Relaxed structures from a DFT study of these cases:
- Mo in place of one Pd atom in the top plane of the Pd(111) surface
- Mo in place of one Pd atom 2.3 Å below the Pd(111) surface
- Mo in place of one Pd atom 4.5 Å below the Pd(111) surface

They can include metastable forms, forms that only their symmetry keeps from distorting, and reference structures, such as a clean host or a free molecule. Many lattices were held, and may come from another functional. Learned potentials proposed many of the starting structures, and made any amorphous part.

A slab (1 Mo and 53 Pd atoms), relaxed in rev-vdW-DF2 with the first 18 atoms held:
54
Lattice="8.2915 0 0 -4.1457 7.1806 0 0 0 24.8" pbc="T T F"
Pd 0 1.596 5.5
Pd 2.764 1.596 5.5
Pd 5.528 1.596 5.5
Pd -1.382 3.989 5.5
Pd 1.382 3.989 5.5
Pd 4.146 3.989 5.5
Pd -2.764 6.383 5.5
Pd 0 6.383 5.5
Pd 2.764 6.383 5.5
Pd 1.382 0.798 7.757
Pd 4.146 0.798 7.757
Pd 6.91 0.798 7.757
Pd 0 3.191 7.757
Pd 2.764 3.191 7.757
Pd 5.528 3.191 7.757
Pd -1.382 5.585 7.757
Pd 1.382 5.585 7.757
Pd 4.146 5.585 7.757
Pd 0 0 10.013
Pd -1.379 2.395 10.004
Pd 1.379 2.395 10.003
Pd 4.145 2.394 10.001
Pd -2.761 4.789 10.003
Pd 0 4.787 9.994
Pd 2.761 4.789 10.003
Pd -1.382 7.177 10.003
Pd 1.381 7.178 10.003
Pd 2.762 1.594 12.249
Pd 5.529 1.595 12.249
Pd 4.145 3.991 12.249
Pd -0.001 1.597 12.268
Pd -1.383 3.989 12.262
Pd 1.382 3.989 12.263
Pd -2.763 6.382 12.268
Pd 0 6.383 12.262
Pd 2.761 6.382 12.268
Pd 1.377 0.796 14.521
Pd 4.144 0.798 14.517
Pd 6.911 0.796 14.521
Pd -0.002 3.192 14.533
Pd 2.763 3.191 14.518
Pd 5.525 3.191 14.518
Pd -1.383 5.584 14.533
Pd 1.379 5.584 14.533
Pd 4.144 5.588 14.521
Mo 4.144 2.392 16.5
Pd 2.791 0.062 16.8
Pd 5.495 0.061 16.799
Pd 1.447 2.388 16.799
Pd 6.839 2.388 16.799
Pd 2.799 4.73 16.799
Pd 5.487 4.73 16.799
Pd -0.003 4.786 16.782
Pd 4.143 7.18 16.786

A slab (1 Mo and 53 Pd atoms), relaxed in rev-vdW-DF2 with the first 18 atoms held:
54
Lattice="8.2915 0 0 -4.1457 7.1806 0 0 0 24.8" pbc="T T F"
Pd 0 1.596 5.5
Pd 2.764 1.596 5.5
Pd 5.528 1.596 5.5
Pd -1.382 3.989 5.5
Pd 1.382 3.989 5.5
Pd 4.146 3.989 5.5
Pd -2.764 6.383 5.5
Pd 0 6.383 5.5
Pd 2.764 6.383 5.5
Pd 1.382 0.798 7.757
Pd 4.146 0.798 7.757
Pd 6.91 0.798 7.757
Pd 0 3.191 7.757
Pd 2.764 3.191 7.757
Pd 5.528 3.191 7.757
Pd -1.382 5.585 7.757
Pd 1.382 5.585 7.757
Pd 4.146 5.585 7.757
Pd 0 0.003 9.999
Pd 2.766 0.001 10.01
Pd 5.526 0.002 10.01
Pd 1.384 2.393 10.01
Pd 4.146 2.391 10.01
Pd 6.909 2.393 10.01
Pd -2.761 4.786 9.999
Pd 0.001 4.789 10.01
Pd 2.762 4.786 9.999
Pd 4.147 3.992 12.245
Pd -2.765 6.382 12.245
Pd 2.767 6.382 12.245
Pd 0.001 1.595 12.262
Pd 2.787 1.583 12.294
Pd 5.506 1.584 12.294
Pd -1.382 3.991 12.262
Pd 1.384 3.991 12.262
Pd 0.001 6.411 12.295
Pd 1.426 0.798 14.503
Mo 4.147 0.798 14.543
Pd 6.868 0.798 14.503
Pd 0.001 3.192 14.506
Pd 2.786 3.155 14.503
Pd 5.507 3.155 14.502
Pd -1.36 5.623 14.503
Pd 1.361 5.623 14.503
Pd 4.147 5.585 14.475
Pd 2.787 0.013 16.737
Pd 5.507 0.013 16.737
Pd 4.147 2.369 16.737
Pd -2.764 4.787 16.732
Pd 2.765 4.788 16.732
Pd -4.145 7.179 16.732
Pd -1.378 2.395 16.774
Pd 1.38 2.395 16.774
Pd 0.001 4.784 16.774

A slab (1 Mo and 53 Pd atoms), relaxed in rev-vdW-DF2 with the first 18 atoms held:
54
Lattice="8.2915 0 0 -4.1457 7.1806 0 0 0 24.8" pbc="T T F"
Pd 0 1.596 5.5
Pd 2.764 1.596 5.5
Pd 5.528 1.596 5.5
Pd -1.382 3.989 5.5
Pd 1.382 3.989 5.5
Pd 4.146 3.989 5.5
Pd -2.764 6.383 5.5
Pd 0 6.383 5.5
Pd 2.764 6.383 5.5
Pd 1.382 0.798 7.757
Pd 4.146 0.798 7.757
Pd 6.91 0.798 7.757
Pd 0 3.191 7.757
Pd 2.764 3.191 7.757
Pd 5.528 3.191 7.757
Pd -1.382 5.585 7.757
Pd 1.382 5.585 7.757
Pd 4.146 5.585 7.757
Pd 0 0 10.005
Pd -1.382 2.394 10.005
Pd 1.382 2.394 10.005
Pd 4.146 2.397 9.994
Pd 0 4.813 10.033
Pd 2.766 4.786 9.994
Pd 5.525 4.786 9.994
Pd -1.361 7.169 10.033
Pd 1.36 7.169 10.033
Pd 2.782 1.564 12.248
Pd 5.508 1.564 12.247
Pd -1.363 4.023 12.248
Pd 1.362 4.023 12.249
Pd 4.145 3.99 12.241
Pd -2.726 6.384 12.248
Pd 2.725 6.384 12.248
Pd 0 1.597 12.254
Mo 0 6.384 12.279
Pd 1.377 0.802 14.502
Pd 4.145 0.785 14.457
Pd 6.913 0.802 14.502
Pd -0.001 3.188 14.503
Pd 2.762 3.193 14.485
Pd 5.527 3.193 14.485
Pd -1.369 5.595 14.457
Pd 1.367 5.595 14.458
Pd 4.145 5.587 14.485
Pd 2.764 0.002 16.744
Pd 5.524 0.002 16.744
Pd 4.144 2.392 16.742
Pd -2.761 4.792 16.742
Pd -0.001 4.792 16.745
Pd 2.758 4.792 16.742
Pd 1.384 2.398 16.762
Pd 6.905 2.398 16.762
Pd 4.144 7.179 16.762
